Relaxed point defects in Hf3Pd3Sb4 (I-43d)

Each is one defect in a periodic cell, named by the atoms that it adds and removes. Nearby atoms may have rearranged, and its site needn't be the most stable one. Unless it was free, the lattice is the bulk crystal's, which may come from another functional.

One interstitial H atom (HHf6Pd6Sb8), relaxed in r2SCAN with the lattice free:
21
Lattice="-4.7471 -4.6807 -4.6799 4.6838 -4.6255 -4.6715 4.6923 -4.6987 4.7531" pbc="T T T"
Sb 0.698 -8.508 -8.524
Hf -0.092 -7.025 -5.891
Pd 2.224 -8.183 -4.694
Pd -2.5 -5.947 -4.593
Sb 3.77 -10.165 -3.802
Hf 4.571 -6.97 -3.607
Sb 1.392 -6.221 -3.131
Hf 1.146 -9.41 -2.299
Pd 5.774 -9.302 -2.267
Hf -1.266 -4.758 -2.319
Pd 3.446 -4.727 -2.321
H 5.552 -7.559 -2.019
Sb 7.748 -10.874 -1.477
Sb 1.419 -3.202 -1.531
Pd -0.162 -7.11 -1.14
Sb 5.485 -5.538 -0.825
Sb 3.679 -8.66 -0.681
Hf 2.271 -5.925 0.001
Hf 7.013 -8.241 0.096
Pd 4.634 -7.037 1.192
Sb 3.244 -3.317 1.418
